Relaxed surfaces of Pt2Ga3 (P-3m1)

Miller indices refer to the conventional cell with roughly a = 4.2 Å, c = 5.2 Å. A slab's termination, or an adsorbate's site, needn't be the most stable one. Unless it was free, the lattice is the bulk crystal's, which may come from another functional.

A (0001) slab (6 Ga and 4 Pt atoms), relaxed in RPBE:
10
Lattice="4.3339 0 0 -2.1669 3.7533 0 0 0 23.372" pbc="T T F"
Ga 0 2.502 7.17
Pt 2.167 1.251 8.02
Ga 0 0 8.907
Pt 0 2.502 9.969
Ga 2.167 1.251 10.84
Ga 0 2.502 12.532
Pt 2.167 1.251 13.403
Ga 0 0 14.465
Pt 0 2.502 15.352
Ga 2.167 1.251 16.202

A (0001) slab with CO added as an adsorbate (1 C, 18 Ga, 1 O and 12 Pt atoms), relaxed in RPBE with the first 18 atoms held:
32
Lattice="0 7.5065 0 -6.5008 3.7533 0 0 0 23.372" pbc="T T F"
Ga -4.334 2.502 5.92
Ga 0 2.502 5.92
Ga -2.167 6.255 5.92
Pt -2.167 1.251 6.77
Pt -4.334 5.004 6.77
Pt 0 5.004 6.77
Ga 0 0 7.657
Ga -2.167 3.753 7.657
Ga -4.334 7.507 7.657
Pt -4.334 2.502 8.719
Pt 0 2.502 8.719
Pt -2.167 6.255 8.719
Ga -2.167 1.251 9.59
Ga -4.334 5.004 9.59
Ga 0 5.004 9.59
Ga -4.334 2.502 11.282
Ga 0 2.502 11.282
Ga -2.167 6.255 11.282
Pt -4.34 5.008 12.233
Pt -0.001 5.009 12.153
Pt -2.171 8.757 12.153
Ga -2.089 3.708 13.118
Ga -6.49 3.904 13.29
Ga -4.459 7.422 13.29
Pt -2.176 6.287 13.995
Pt -4.366 10 13.995
Pt -0.108 2.564 14.549
Ga -0.046 5.15 14.949
Ga -2.316 8.724 14.949
Ga -3.937 4.775 15.156
C -5.572 5.719 16.204
O -5.768 5.833 17.369

A (0001) slab (18 Ga and 12 Pt atoms), relaxed in RPBE with the first 18 atoms held:
30
Lattice="0 7.5065 0 -6.5008 3.7533 0 0 0 23.372" pbc="T T F"
Ga -4.334 2.502 5.92
Ga 0 2.502 5.92
Ga -2.167 6.255 5.92
Pt -2.167 1.251 6.77
Pt -4.334 5.004 6.77
Pt 0 5.004 6.77
Ga 0 0 7.657
Ga -2.167 3.753 7.657
Ga -4.334 7.507 7.657
Pt -4.334 2.502 8.719
Pt 0 2.502 8.719
Pt -2.167 6.255 8.719
Ga -2.167 1.251 9.59
Ga -4.334 5.004 9.59
Ga 0 5.004 9.59
Ga -4.334 2.502 11.282
Ga 0 2.502 11.282
Ga -2.167 6.255 11.282
Pt 0 5.006 12.148
Pt -2.168 8.757 12.148
Pt -4.343 5.009 12.151
Ga -2.159 3.749 13.226
Ga -6.493 3.75 13.241
Ga -4.327 7.501 13.241
Pt -4.32 2.495 14.077
Pt -6.49 6.249 14.081
Pt -2.154 6.247 14.077
Ga -2.151 1.245 14.952
Ga -4.317 4.994 14.952
Ga -6.487 8.747 14.952
